Relaxed crystal structures

KDyTe2 (R-3m), relaxed in r2SCAN+rVV10:
{"group": "R-3m", "cell": {"a": 4.451, "c": 24.298}, "sites": [["K", "3a", 0, 0, 0], ["Dy", "3b", 0, 0, 0.5], ["Te", "6c", 0, 0, 0.2371]]}

BaDyAgTe3 (Cmcm), relaxed in r2SCAN+rVV10:
{"group": "Cmcm", "cell": {"a": 4.494, "b": 14.96, "c": 11.389}, "sites": [["Ba", "4c", 0, 0.7552, 0.25], ["Dy", "4a", 0, 0, 0], ["Ag", "4c", 0, 0.4683, 0.25], ["Te", "4c", 0, 0.0796, 0.25], ["Te", "8f", 0, 0.361, 0.0505]]}

Ba3Dy2Ag2O5Te2 (I4/mmm), relaxed in r2SCAN+rVV10:
{"group": "I4/mmm", "cell": {"a": 4.456, "c": 29.598}, "sites": [["Ba", "2b", 0, 0, 0.5], ["Ba", "4e", 0, 0, 0.3668], ["Dy", "4e", 0, 0, 0.0712], ["Ag", "4d", 0, 0.5, 0.25], ["Te", "4e", 0, 0, 0.1889], ["O", "2a", 0, 0, 0], ["O", "8g", 0, 0.5, 0.0794]]}

Ba3Dy2Ag2O5Te2 (Cmcm), relaxed in r2SCAN+rVV10:
{"group": "Cmcm", "cell": {"a": 29.545, "b": 6.304, "c": 6.301}, "sites": [["Ba", "4c", 0, 0.7439, 0.25], ["Ba", "8g", 0.1332, 0.7499, 0.25], ["Dy", "8g", 0.0705, 0.2543, 0.25], ["Ag", "8e", 0.2503, 0, 0], ["Te", "8g", 0.1888, 0.2479, 0.25], ["O", "4c", 0, 0.3143, 0.25], ["O", "8e", 0.0735, 0, 0], ["O", "8e", 0.084, 0.5, 0]]}

Ba3Dy2Ag2O5Te2 (Cmc21), relaxed in r2SCAN+rVV10:
{"group": "Cmc2_1", "cell": {"a": 29.519, "b": 6.305, "c": 6.308}, "sites": [["Ba", "4a", 0, 0.7416, 0.28], ["Ba", "8b", 0.1332, 0.7499, 0.2581], ["Dy", "8b", 0.0706, 0.2536, 0.2601], ["Ag", "8b", 0.2502, 0, 0.0079], ["Te", "8b", 0.1888, 0.2482, 0.258], ["O", "4a", 0, 0.3103, 0.243], ["O", "8b", 0.0743, 0.0021, 1.007], ["O", "8b", 0.0836, 0.4986, 0.0069]]}

BaDyAuSe3 (Cmcm), relaxed in r2SCAN+rVV10:
{"group": "Cmcm", "cell": {"a": 4.205, "b": 14.109, "c": 10.631}, "sites": [["Ba", "4c", 0, 0.7521, 0.25], ["Dy", "4a", 0, 0, 0], ["Au", "4c", 0, 0.4637, 0.25], ["Se", "4c", 0, 0.0789, 0.25], ["Se", "8f", 0, 0.3619, 0.0482]]}

Ba3Dy2Zn2As2O5 (P42/mnm), relaxed in r2SCAN+rVV10:
{"group": "P4_2/mnm", "cell": {"a": 6.182, "c": 28.05}, "sites": [["Ba", "4f", 0.2487, 0.2487, 0], ["Ba", "8j", 0.2514, 0.2514, 0.1425], ["Dy", "8j", 0.2544, 0.2544, 0.4253], ["Zn", "4d", 0, 0.5, 0.25], ["Zn", "4e", 0, 0, 0.2495], ["As", "8j", 0.248, 0.248, 0.3004], ["O", "4g", 0.2012, 0.7988, 0], ["O", "8h", 0, 0.5, 0.0853], ["O", "4e", 0, 0, 0.0936], ["O", "4e", 0, 0, 0.4256]]}

SrDyAuSe3 (Pnma), relaxed in r2SCAN+rVV10:
{"group": "Pnma", "cell": {"a": 10.595, "b": 4.111, "c": 13.724}, "sites": [["Sr", "4c", 0.7615, 0.25, 0.9923], ["Dy", "4c", 0.0106, 0.25, 0.7476], ["Au", "4c", 0.2466, 0.25, 0.2173], ["Se", "4c", 0.0448, 0.25, 0.1096], ["Se", "4c", 0.4384, 0.25, 0.1044], ["Se", "4c", 0.2601, 0.25, 0.8394]]}

SrDyAuTe3 (Pnma), relaxed in r2SCAN+rVV10:
{"group": "Pnma", "cell": {"a": 11.415, "b": 4.338, "c": 14.592}, "sites": [["Sr", "4c", 0.7777, 0.25, 0.987], ["Dy", "4c", 0.0321, 0.25, 0.7452], ["Au", "4c", 0.2492, 0.25, 0.2197], ["Te", "4c", 0.0379, 0.25, 0.1142], ["Te", "4c", 0.426, 0.25, 0.098], ["Te", "4c", 0.2781, 0.25, 0.8382]]}

Sr2Dy2CuAuTe6 (P21/m), relaxed in r2SCAN+rVV10:
{"group": "P2_1/m", "cell": {"a": 11.319, "b": 4.328, "c": 14.541, "beta": 88.75}, "sites": [["Sr", "2e", 0.7651, 0.25, 0.997], ["Sr", "2e", 0.2789, 0.25, 0.5135], ["Dy", "2e", 0.0185, 0.25, 0.7481], ["Dy", "2e", 0.5285, 0.25, 0.7551], ["Au", "2e", 0.2444, 0.25, 0.2196], ["Cu", "2e", 0.7401, 0.25, 0.2781], ["Te", "2e", 0.0459, 0.25, 0.1081], ["Te", "2e", 0.5436, 0.25, 0.3828], ["Te", "2e", 0.43, 0.25, 0.0983], ["Te", "2e", 0.9148, 0.25, 0.3912], ["Te", "2e", 0.2679, 0.25, 0.827], ["Te", "2e", 0.7737, 0.25, 0.6587]]}

Sr2Dy2CuAuTe3Se3 (P21/m), relaxed in r2SCAN+rVV10:
{"group": "P2_1/m", "cell": {"a": 10.882, "b": 4.194, "c": 14.296, "beta": 85.9}, "sites": [["Sr", "2e", 0.7508, 0.25, 0.015], ["Sr", "2e", 0.2942, 0.25, 0.5236], ["Dy", "2e", 0.0298, 0.25, 0.7457], ["Dy", "2e", 0.528, 0.25, 0.7467], ["Au", "2e", 0.2324, 0.25, 0.2285], ["Cu", "2e", 0.7255, 0.25, 0.2745], ["Te", "2e", 0.0494, 0.25, 0.1039], ["Se", "2e", 0.5349, 0.25, 0.3803], ["Te", "2e", 0.4318, 0.25, 0.1016], ["Se", "2e", 0.8917, 0.25, 0.3778], ["Se", "2e", 0.2716, 0.25, 0.8196], ["Te", "2e", 0.7888, 0.25, 0.644]]}

Sr4Dy4AgCu2AuTe6Se6 (Pm), relaxed in r2SCAN+rVV10:
{"group": "Pm", "cell": {"a": 10.897, "b": 4.205, "c": 14.296, "beta": 85.99}, "sites": [["Sr", "1a", 0.7499, 0, 0.0153], ["Sr", "1b", 0.2492, 0.5, 0.9863], ["Sr", "1a", 0.2926, 0, 0.5218], ["Sr", "1b", 0.7074, 0.5, 0.4777], ["Dy", "1a", 0.0298, 0, 0.7451], ["Dy", "1b", 0.9697, 0.5, 0.2544], ["Dy", "1a", 0.5208, 0, 0.7467], ["Dy", "1b", 0.4723, 0.5, 0.2541], ["Au", "1a", 0.2327, 0, 0.2289], ["Ag", "1b", 0.7691, 0.5, 0.7719], ["Cu", "1a", 0.7252, 0, 0.2745], ["Cu", "1b", 0.2725, 0.5, 0.7251], ["Te", "1a", 0.0494, 0, 0.1047], ["Te", "1b", 0.9519, 0.5, 0.8961], ["Te", "1a", 0.4319, 0, 0.1026], ["Te", "1b", 0.565, 0.5, 0.897], ["Te", "1a", 0.7834, 0, 0.645], ["Te", "1b", 0.2112, 0.5, 0.3558], ["Se", "1a", 0.5354, 0, 0.3808], ["Se", "1b", 0.4622, 0.5, 0.6197], ["Se", "1a", 0.8917, 0, 0.3776], ["Se", "1b", 0.1063, 0.5, 0.6217], ["Se", "1a", 0.2682, 0, 0.82], ["Se", "1b", 0.7282, 0.5, 0.1804]]}

Sr4Dy4AgCu2AuTe6Se6 (Pm), relaxed in r2SCAN+rVV10:
{"group": "Pm", "cell": {"a": 10.969, "b": 4.205, "c": 14.07, "beta": 89.9}, "sites": [["Sr", "1a", 0.77, 0, 0.982], ["Sr", "1a", 0.2708, 0, 0.5313], ["Sr", "1b", 0.244, 0.5, 0.9951], ["Sr", "1b", 0.743, 0.5, 0.5179], ["Dy", "1b", 0.9975, 0.5, 0.2587], ["Dy", "1b", 0.4922, 0.5, 0.2523], ["Dy", "1a", 0.0177, 0, 0.7528], ["Dy", "1a", 0.5176, 0, 0.7601], ["Au", "1a", 0.2558, 0, 0.2193], ["Ag", "1a", 0.752, 0, 0.2909], ["Cu", "1b", 0.766, 0.5, 0.7798], ["Cu", "1b", 0.2659, 0.5, 0.7332], ["Te", "1a", 0.0523, 0, 0.1044], ["Te", "1a", 0.5499, 0, 0.4078], ["Te", "1a", 0.4462, 0, 0.0962], ["Te", "1a", 0.9456, 0, 0.414], ["Te", "1b", 0.7468, 0.5, 0.162], ["Te", "1b", 0.2459, 0.5, 0.3495], ["Se", "1b", 0.9484, 0.5, 0.8815], ["Se", "1b", 0.4487, 0.5, 0.6315], ["Se", "1b", 0.5891, 0.5, 0.886], ["Se", "1b", 0.0899, 0.5, 0.627], ["Se", "1a", 0.2653, 0, 0.8297], ["Se", "1a", 0.7656, 0, 0.6832]]}

Sr4Dy4AgCu2AuTe6Se6 (Pm), relaxed in r2SCAN+rVV10:
{"group": "Pm", "cell": {"a": 14.014, "b": 4.199, "c": 11.104, "beta": 89.76}, "sites": [["Sr", "1b", 0.225, 0.5, 0.545], ["Sr", "1a", 0.7607, 0, 0.4322], ["Sr", "1b", 0.7257, 0.5, 0.907], ["Sr", "1a", 0.2586, 0, 0.025], ["Dy", "1a", 0.98, 0, 0.1451], ["Dy", "1b", 0.0102, 0.5, 0.8146], ["Dy", "1a", 0.4807, 0, 0.3128], ["Dy", "1b", 0.5103, 0.5, 0.6394], ["Au", "1b", 0.9819, 0.5, 0.391], ["Cu", "1a", -0.0066, 0, 0.5611], ["Ag", "1b", 0.4807, 0.5, 0.0589], ["Cu", "1a", 0.4936, 0, 0.8865], ["Te", "1a", 0.1124, 0, 0.3595], ["Te", "1b", 0.8739, 0.5, 0.608], ["Te", "1a", 0.6103, 0, 0.0902], ["Te", "1b", 0.3731, 0.5, 0.8459], ["Te", "1b", 0.8353, 0.5, 0.2201], ["Te", "1b", 0.3359, 0.5, 0.237], ["Se", "1a", 0.1245, 0, 0.7172], ["Se", "1a", 0.626, 0, 0.7329], ["Se", "1b", 0.0966, 0.5, 0.0434], ["Se", "1a", 0.8915, 0, 0.9124], ["Se", "1b", 0.5974, 0.5, 0.4096], ["Se", "1a", 0.3913, 0, 0.5435]]}
